Relaxed structures: P63/mmc Mg(0001) on R-3m Bi2Te3(0001)

13 cells of Mg(0001) on 7 of Bi2Te3(0001), with [2-750] along [41-50]; the film is strained by +2.6% and +2.6% in the plane and −1.2% along its normal. The learned potential PET-MAD placed the film on the substrate, for up to three pairs of terminations. DFT then relaxed up to 6 Å on each side of the interface, with the rest of the substrate held and the rest of the film rigid, and the same atoms of each slab alone.

The interface (Bi42Mg65Te63), relaxed in r2SCAN+rVV10:
170
Lattice="-2.1966 11.4138 0 -8.7864 -7.6092 0 0 0 56" pbc="T T F"
Te -8.779 -7.604 7.273
Te -6.583 -3.8 7.273
Te -8.779 0.005 7.273
Te -4.386 0.005 7.273
Te -6.583 3.81 7.273
Te -2.189 3.81 7.273
Te -4.386 7.614 7.273
Bi -8.78 -2.531 8.98
Bi -4.386 -2.531 8.98
Bi -6.583 1.273 8.98
Bi -2.19 1.273 8.98
Bi -8.78 5.078 8.98
Bi -4.386 5.078 8.98
Bi -2.19 8.882 8.98
Te -8.783 -5.069 11.044
Te -6.586 -1.264 11.044
Te -2.193 -1.264 11.044
Te -8.783 2.54 11.044
Te -4.39 2.54 11.044
Te -6.586 6.345 11.044
Te -2.193 6.345 11.044
Bi -6.59 -3.805 13.08
Bi -8.786 0 13.08
Bi -4.393 0 13.08
Bi 0 0 13.08
Bi -6.59 3.805 13.08
Bi -2.197 3.805 13.08
Bi -4.393 7.609 13.08
Te -8.786 -2.536 14.799
Te -4.393 -2.536 14.799
Te -6.59 1.268 14.799
Te -2.197 1.268 14.799
Te -8.786 5.073 14.799
Te -4.393 5.073 14.799
Te -2.197 8.877 14.799
Te -8.786 -5.073 17.812
Te -6.59 -1.268 17.812
Te -2.197 -1.268 17.812
Te -8.786 2.536 17.812
Te -4.393 2.536 17.812
Te -6.59 6.341 17.812
Te -2.197 6.341 17.812
Bi -6.59 -3.805 19.531
Bi -8.786 0 19.531
Bi -4.393 0 19.531
Bi 0 0 19.531
Bi -6.59 3.805 19.531
Bi -2.197 3.805 19.531
Bi -4.393 7.609 19.531
Te -8.786 -2.536 21.569
Te -4.393 -2.536 21.569
Te -6.59 1.268 21.569
Te -2.197 1.268 21.569
Te -8.786 5.073 21.569
Te -4.393 5.073 21.569
Te -2.197 8.877 21.569
Bi -8.786 -5.073 23.607
Bi -6.59 -1.268 23.607
Bi -2.197 -1.268 23.607
Bi -8.786 2.536 23.607
Bi -4.393 2.536 23.607
Bi -6.59 6.341 23.607
Bi -2.197 6.341 23.607
Te -6.59 -3.805 25.326
Te -8.786 0 25.326
Te -4.393 0 25.326
Te 0 0 25.326
Te -6.59 3.805 25.326
Te -2.197 3.805 25.326
Te -4.393 7.609 25.326
Te -8.786 -2.536 28.339
Te -4.393 -2.536 28.339
Te -6.59 1.268 28.339
Te -2.197 1.268 28.339
Te -8.786 5.073 28.339
Te -4.393 5.073 28.339
Te -2.197 8.877 28.339
Bi -8.786 -5.073 30.058
Bi -6.59 -1.268 30.058
Bi -2.197 -1.268 30.058
Bi -8.786 2.536 30.058
Bi -4.393 2.536 30.058
Bi -6.59 6.341 30.058
Bi -2.197 6.341 30.058
Te -8.803 -0.026 32.136
Te -4.367 -0.001 32.136
Te -10.973 3.797 32.146
Te -6.608 3.825 32.148
Te -4.392 7.615 32.117
Te -6.586 -3.782 32.153
Te -2.206 3.802 32.154
Bi -4.356 -2.51 34.077
Bi -6.587 1.252 34.084
Bi -2.147 1.259 34.144
Bi -8.802 5.105 34.144
Bi -4.429 5.1 34.089
Bi -2.202 8.834 34.073
Bi -8.822 -2.559 34.164
Te -4.394 2.549 35.832
Te -6.581 -1.296 35.899
Te -8.81 2.53 35.85
Te -6.616 6.386 36.012
Te -2.164 -1.28 36.05
Te -2.23 6.342 36.057
Te -8.805 -5.048 36.186
Mg -4.364 7.762 38.384
Mg -5.416 -3.358 38.477
Mg -8.607 -3.043 38.518
Mg -3.019 4.815 38.538
Mg -2.498 10.43 38.488
Mg -7.223 -5.996 38.561
Mg -3.587 -0.702 38.578
Mg -6.768 -0.396 38.645
Mg -9.918 -0.098 38.561
Mg -1.709 1.915 38.569
Mg -4.9 2.197 38.647
Mg -8.072 2.511 38.643
Mg -6.213 5.086 38.605
Mg -3.706 -2.588 41.047
Mg -8.778 -4.908 41.097
Mg -6.908 -2.291 41.09
Mg -1.852 0.06 41.088
Mg -5.054 0.351 41.139
Mg -8.273 0.655 41.14
Mg -3.196 3.002 41.116
Mg -9.635 3.58 41.106
Mg -1.334 5.629 41.084
Mg -4.535 5.938 41.071
Mg -7.758 6.214 41.088
Mg -2.711 8.558 41.051
Mg -6.403 3.289 41.15
Mg -7.254 -5.979 43.655
Mg -5.396 -3.345 43.655
Mg -8.606 -3.052 43.655
Mg -3.537 -0.711 43.655
Mg -6.747 -0.418 43.655
Mg -9.958 -0.126 43.655
Mg -1.678 1.923 43.655
Mg -4.889 2.216 43.655
Mg -8.099 2.508 43.655
Mg -3.03 4.85 43.655
Mg -6.24 5.142 43.655
Mg -4.382 7.776 43.655
Mg -2.523 10.41 43.655
Mg -8.774 -4.911 46.239
Mg -3.705 -2.57 46.239
Mg -6.915 -2.277 46.239
Mg -1.846 0.064 46.239
Mg -5.057 0.357 46.239
Mg -8.267 0.65 46.239
Mg -3.198 2.991 46.239
Mg -6.408 3.283 46.239
Mg -9.619 3.576 46.239
Mg -1.339 5.625 46.239
Mg -4.55 5.917 46.239
Mg -7.76 6.21 46.239
Mg -2.691 8.551 46.239
Mg -7.253 -5.98 48.824
Mg -5.394 -3.346 48.824
Mg -8.605 -3.054 48.824
Mg -3.536 -0.712 48.824
Mg -6.746 -0.42 48.824
Mg -9.956 -0.127 48.824
Mg -1.677 1.922 48.824
Mg -4.887 2.214 48.824
Mg -8.098 2.507 48.824
Mg -3.029 4.848 48.824
Mg -6.239 5.141 48.824
Mg -4.38 7.775 48.824
Mg -2.522 10.409 48.824

The strained slab of P63/mmc Mg(0001) alone (Mg65), relaxed in r2SCAN+rVV10:
65
Lattice="-2.1966 11.4138 0 -8.7864 -7.6092 0 0 0 24" pbc="T T F"
Mg -7.252 -5.984 6.845
Mg -5.396 -3.345 6.847
Mg -8.61 -3.059 6.845
Mg -3.537 -0.713 6.845
Mg -6.748 -0.424 6.846
Mg -9.957 -0.13 6.847
Mg -1.675 1.921 6.846
Mg -4.888 2.214 6.844
Mg -8.1 2.503 6.845
Mg -3.032 4.846 6.845
Mg -6.242 5.14 6.846
Mg -4.382 7.773 6.846
Mg -2.523 10.406 6.847
Mg -8.773 -4.91 9.426
Mg -3.706 -2.566 9.426
Mg -6.918 -2.274 9.426
Mg -1.847 0.066 9.425
Mg -5.056 0.36 9.425
Mg -8.27 0.652 9.426
Mg -3.198 2.994 9.426
Mg -6.41 3.287 9.426
Mg -9.618 3.58 9.425
Mg -1.342 5.627 9.426
Mg -4.552 5.919 9.425
Mg -7.761 6.215 9.426
Mg -2.693 8.553 9.427
Mg -7.256 -5.985 11.987
Mg -5.398 -3.351 11.987
Mg -8.608 -3.058 11.987
Mg -3.539 -0.717 11.987
Mg -6.749 -0.424 11.987
Mg -9.96 -0.131 11.987
Mg -1.68 1.917 11.987
Mg -4.891 2.21 11.987
Mg -8.101 2.502 11.987
Mg -3.032 4.844 11.987
Mg -6.242 5.136 11.987
Mg -4.384 7.77 11.987
Mg -2.525 10.404 11.987
Mg -8.776 -4.917 14.571
Mg -3.707 -2.576 14.571
Mg -6.917 -2.283 14.571
Mg -1.848 0.058 14.571
Mg -5.059 0.351 14.571
Mg -8.269 0.644 14.571
Mg -3.2 2.985 14.571
Mg -6.41 3.278 14.571
Mg -9.621 3.57 14.571
Mg -1.341 5.619 14.571
Mg -4.552 5.912 14.571
Mg -7.762 6.204 14.571
Mg -2.693 8.545 14.571
Mg -7.255 -5.986 17.156
Mg -5.396 -3.352 17.156
Mg -8.607 -3.059 17.156
Mg -3.538 -0.718 17.156
Mg -6.748 -0.425 17.156
Mg -9.958 -0.133 17.156
Mg -1.679 1.916 17.156
Mg -4.889 2.209 17.156
Mg -8.1 2.501 17.156
Mg -3.031 4.842 17.156
Mg -6.241 5.135 17.156
Mg -4.382 7.769 17.156
Mg -2.524 10.403 17.156
